Relaxed point defects in NBe4C3BGeSi2 (R3m)

Each is one defect in a periodic cell, named by the atoms that it adds and removes. Nearby atoms may have rearranged, and its site needn't be the most stable one. Unless it was free, the lattice is the bulk crystal's, which may come from another functional.

One interstitial H atom (B9Be36C27Ge9HN9Si18, charge +1), loosely relaxed in r2SCAN:
109
Lattice="-4.6858 -8.1161 0 4.6858 -8.1161 0 0 -1.8036 12.6718" pbc="T T T"
N -1.532 -8.091 0.001
N -3.082 -5.404 0.001
Be -0.007 -12.616 0.388
Be -1.556 -9.932 0.388
Be 1.532 -9.936 0.394
Be 0.024 -7.203 0.389
Be 3.009 -7.097 0.422
Be -1.539 -4.497 0.389
Be 1.568 -4.507 0.382
Be 0.045 -1.971 0.424
Be -2.785 -7.021 0.47
Be 0.02 -16.224 1.64
Be -1.556 -13.493 1.704
Be 1.553 -13.463 1.712
Be -3.089 -10.835 1.705
Be 0.003 -10.821 1.691
Be 3.116 -10.823 1.699
Be -1.509 -8.158 1.712
Be 1.559 -8.123 1.698
Be 0.015 -5.404 1.684
C -3.118 -7.212 2.238
C 0.004 -12.615 2.292
C -1.551 -9.922 2.292
C 1.568 -9.916 2.289
C 0.009 -7.215 2.296
C 3.127 -7.201 2.281
C -1.557 -4.502 2.296
C 1.57 -4.505 2.295
C 0.014 -1.809 2.281
Be -0.003 -14.427 2.904
Be -1.551 -11.718 2.935
Be 1.562 -11.706 2.937
Be -3.122 -9.023 2.905
Be 0.016 -9.028 2.937
Be 3.14 -9.01 2.91
Be -1.547 -6.305 2.908
Be 1.565 -6.308 2.923
Be 0.006 -3.609 2.924
Be -3.115 -7.211 4.122
Be 0.01 -7.212 4.148
Be 3.13 -7.206 4.137
Be -1.554 -4.504 4.149
Be 1.573 -4.505 4.149
Be 0.011 -1.805 4.137
Be 0.011 -12.622 4.152
Be -1.552 -9.915 4.152
Be 1.577 -9.913 4.152
B -0.001 -14.433 4.889
B -1.564 -11.725 4.904
B 1.557 -11.723 4.903
B -3.13 -9.017 4.889
B -0.004 -9.022 4.903
B 3.125 -9.017 4.893
B -1.572 -6.319 4.889
B 1.56 -6.314 4.898
B -0.003 -3.61 4.901
Ge 0.001 -16.23 5.811
Ge -1.562 -13.53 5.813
Ge 1.56 -13.53 5.811
Ge -3.125 -10.821 5.812
Ge -0.001 -10.821 5.82
Ge 3.123 -10.82 5.812
Ge -1.567 -8.116 5.811
Ge 1.561 -8.114 5.81
Ge -0.003 -5.416 5.807
C -0.007 -16.233 7.823
C -1.566 -13.53 7.824
C 1.557 -13.528 7.822
C -3.126 -10.82 7.824
C -0.007 -10.822 7.827
C 3.119 -10.822 7.82
C -1.573 -8.123 7.824
C 1.551 -8.115 7.815
C -0.009 -5.419 7.814
Si -0.001 -14.429 8.405
Si -1.563 -11.726 8.407
Si 1.559 -11.723 8.402
Si -3.133 -9.019 8.41
Si -0.005 -9.017 8.404
Si 3.113 -9.014 8.393
Si -1.567 -6.318 8.401
Si 1.558 -6.313 8.4
Si -0.001 -3.616 8.39
C 0.004 -14.431 10.313
C -1.558 -11.722 10.314
C 1.562 -11.725 10.308
C -3.135 -9.025 10.338
C -0.005 -9.019 10.305
C 3.113 -9.011 10.29
C -1.56 -6.32 10.302
C 1.561 -6.313 10.303
C 0 -3.625 10.288
Si -0.02 -1.818 10.839
Si 0.005 -12.626 10.918
Si -1.556 -9.92 10.916
Si 1.553 -9.916 10.904
Si -3.117 -7.21 10.916
Si 0.005 -7.215 10.915
Si 3.125 -7.208 10.909
Si -1.563 -4.524 10.905
Si 1.571 -4.513 10.909
H 3.54 -10.585 12.569
N 4.434 -10.066 12.612
N -1.56 -15.318 12.667
N -3.11 -12.634 12.667
N 0.008 -12.624 12.67
N 1.555 -9.901 12.664
N 0.017 -7.209 12.667
N -1.543 -4.532 12.665

One interstitial H atom (B9Be36C27Ge9HN9Si18, charge -1), loosely relaxed in r2SCAN:
109
Lattice="-4.6858 -8.1161 0 4.6858 -8.1161 0 0 -1.8036 12.6718" pbc="T T T"
N 0.006 -16.215 0.004
N -1.555 -13.518 -0.001
N 1.558 -13.521 0.006
N -3.11 -10.82 0.005
N -0.001 -10.822 0.005
N -1.554 -8.108 0
N 1.57 -8.098 0.004
N 0.018 -5.406 0.004
Be -0.002 -12.619 0.389
Be -1.561 -9.919 0.391
Be 1.579 -9.924 0.36
Be -3.128 -7.205 0.39
Be 0.005 -7.205 0.39
Be 3.124 -7.206 0.389
Be -1.562 -4.482 0.359
Be 1.564 -4.503 0.389
Be -0.016 -1.807 0.362
Be 0.002 -16.23 1.681
Be -1.56 -13.519 1.683
Be 1.568 -13.516 1.683
Be -3.126 -10.812 1.683
Be 0.006 -10.813 1.683
Be 3.126 -10.814 1.656
Be -1.559 -8.109 1.684
Be 1.564 -8.114 1.681
Be -0.002 -5.4 1.682
C 0 -12.617 2.297
C -1.561 -9.911 2.298
C 1.563 -9.913 2.291
C -3.122 -7.208 2.296
C 0 -7.208 2.296
C 3.124 -7.207 2.289
C -1.561 -4.499 2.291
C 1.563 -4.501 2.296
C 0.001 -1.797 2.291
Be -0.002 -14.424 2.916
Be -1.564 -11.716 2.921
Be 1.565 -11.715 2.917
Be -3.125 -9.013 2.92
Be -0.002 -9.013 2.92
Be 3.122 -9.016 2.913
Be -1.564 -6.306 2.918
Be 1.56 -6.308 2.915
Be -0.006 -3.598 2.917
Be 0.004 -12.613 4.143
Be 1.564 -9.912 4.143
Be -3.117 -7.208 4.144
Be 0.002 -7.208 4.145
Be 3.127 -7.207 4.128
Be -1.558 -4.499 4.143
Be 1.566 -4.497 4.143
Be 0.006 -1.796 4.142
Be -1.558 -9.911 4.151
B -0.012 -14.429 4.894
B -1.57 -11.719 4.907
B 1.554 -11.72 4.901
B -3.132 -9.016 4.906
B -0.01 -9.017 4.908
B 3.115 -9.01 4.892
B -1.57 -6.309 4.9
B 1.558 -6.313 4.892
B -0.008 -3.604 4.901
Ge -0.007 -16.227 5.82
Ge -1.568 -13.523 5.818
Ge 1.551 -13.527 5.815
Ge -3.131 -10.819 5.836
Ge -0.004 -10.82 5.837
Ge 3.119 -10.81 5.815
Ge -1.569 -8.106 5.835
Ge 1.556 -8.111 5.819
Ge 0.002 -5.411 5.814
C -0.006 -16.221 7.83
C -1.573 -13.522 7.827
C 1.522 -13.546 7.803
C -3.14 -10.825 7.841
C 0.012 -10.823 7.842
C 3.115 -10.77 7.8
C -1.573 -8.096 7.839
C 1.556 -8.108 7.829
C 0.034 -5.421 7.798
Si -0.012 -14.419 8.409
Si 1.617 -11.756 8.45
Si -1.561 -11.713 8.412
Si -3.125 -9.015 8.412
Si -0.005 -9.009 8.414
Si 3.123 -9.002 8.407
Si 1.562 -6.306 8.41
Si -1.562 -6.239 8.444
Si -0.063 -3.63 8.446
H -1.566 -4.511 9.098
C 0.004 -14.425 10.314
C -1.564 -11.719 10.316
C -3.126 -9.013 10.316
C 0.003 -9.012 10.315
C 3.126 -9.014 10.312
C -1.565 -6.365 10.346
C 1.558 -6.306 10.315
C 0.045 -3.574 10.345
C 1.508 -11.689 10.352
Si -1.564 -4.505 10.812
Si -0.006 -12.611 10.929
Si -1.56 -9.913 10.924
Si 1.556 -9.911 10.929
Si -3.116 -7.219 10.931
Si -0.004 -7.216 10.929
Si 3.127 -7.206 10.921
Si 1.569 -4.494 10.929
Si 0.012 -1.796 10.93
N -1.554 -4.5 12.639
